Relaxed structures: Pnma MoO3(100) on F-43m GaN(110)

5 cells of MoO3(100) on 5 of GaN(110), with [011] along [1-1-2]; the film is strained by +2.6% and −3.2% in the plane and +0.9% along its normal. The learned potential PET-MAD placed the film on the substrate, for up to three pairs of terminations. DFT then relaxed up to 6 Å on each side of the interface, with the rest of the substrate held and the rest of the film rigid, and the same atoms of each slab alone.

The strained slab of Pnma MoO3(100) alone (30 Mo and 90 O atoms), relaxed in r2SCAN+rVV10:
120
Lattice="3.1795 4.4965 0 -9.5386 8.993 0 0 0 33.6" pbc="T T F"
O -1.884 1.92 6.861
O 1.933 2.82 6.86
O -2.518 5.517 6.86
O -6.97 8.216 6.86
O -3.156 9.114 6.861
Mo -1.715 1.954 8.518
Mo -2.351 5.551 8.518
Mo -6.803 8.25 8.517
Mo -2.987 9.149 8.518
Mo -7.438 11.847 8.517
O -0.028 2.348 8.735
O -4.48 5.046 8.735
O -0.663 5.945 8.734
O -5.115 8.644 8.733
O -5.751 12.241 8.734
O -2.339 3.696 9.07
O 1.476 4.595 9.069
O -2.975 7.293 9.069
O -7.428 9.991 9.069
O -3.612 10.89 9.069
O 1.799 2.796 10.892
O -2.651 5.494 10.893
O 1.163 6.394 10.892
O -7.103 8.192 10.892
O -3.288 9.091 10.893
O 0.128 0.543 11.22
O -0.508 4.14 11.22
O -4.959 6.838 11.221
O -1.143 7.736 11.221
O -5.595 10.435 11.221
Mo -2.642 3.637 11.44
Mo 1.173 4.537 11.44
Mo -3.278 7.234 11.44
Mo -7.729 9.932 11.44
Mo -3.914 10.832 11.44
O -2.473 3.671 13.102
O 1.342 4.571 13.102
O -3.109 7.269 13.102
O -7.56 9.966 13.102
O -3.745 10.866 13.102
O -0.248 2.323 13.732
O -4.699 5.021 13.732
O -0.883 5.92 13.732
O -5.335 8.618 13.732
O -5.971 12.215 13.732
Mo -0.413 2.272 15.398
Mo -4.865 4.97 15.398
Mo -1.049 5.869 15.398
Mo -5.501 8.567 15.398
Mo -6.136 12.165 15.398
O 1.729 2.737 15.614
O -2.722 5.435 15.614
O 1.093 6.334 15.614
O -7.174 8.133 15.614
O -3.358 9.032 15.614
O 0.219 0.522 15.945
O -0.417 4.119 15.945
O -4.868 6.817 15.945
O -1.053 7.716 15.945
O -5.504 10.414 15.945
O -0.124 2.326 17.758
O -4.575 5.024 17.758
O -0.76 5.923 17.758
O -5.211 8.621 17.758
O -5.847 12.218 17.758
O -2.266 3.703 18.093
O 1.55 4.602 18.093
O -6.717 6.401 18.093
O -2.902 7.3 18.093
O -7.353 9.998 18.093
Mo -0.126 4.179 18.307
Mo -4.577 6.877 18.307
Mo -0.762 7.776 18.307
Mo -9.028 9.575 18.307
Mo -5.213 10.474 18.307
O 0.343 0.538 19.972
O -0.293 4.135 19.972
O -4.744 6.833 19.972
O -0.929 7.733 19.972
O -5.38 10.431 19.972
O -1.879 1.888 20.602
O 1.936 2.788 20.602
O -2.515 5.486 20.602
O -6.966 8.184 20.602
O -3.151 9.083 20.602
Mo -1.715 1.924 22.266
Mo -2.35 5.521 22.266
Mo -6.802 8.219 22.266
Mo -2.986 9.119 22.266
Mo -7.438 11.816 22.266
O -0.034 2.32 22.487
O -4.485 5.018 22.487
O -0.67 5.917 22.487
O -5.121 8.615 22.487
O -5.757 12.212 22.487
O -2.34 3.664 22.811
O 1.475 4.564 22.811
O -2.976 7.262 22.811
O -7.427 9.96 22.811
O -3.612 10.859 22.811
O 1.814 2.765 24.633
O -2.637 5.463 24.633
O 1.178 6.362 24.633
O -7.089 8.161 24.633
O -3.273 9.06 24.633
O 0.141 0.514 24.985
O -0.495 4.111 24.985
O -4.946 6.809 24.985
O -1.131 7.708 24.985
O -5.582 10.406 24.985
Mo -2.624 3.607 25.195
Mo 1.191 4.507 25.195
Mo -3.26 7.205 25.195
Mo -7.711 9.903 25.195
Mo -3.896 10.802 25.195
O -2.449 3.641 26.851
O 1.366 4.54 26.851
O -3.085 7.238 26.851
O -7.537 9.936 26.851
O -3.721 10.835 26.851
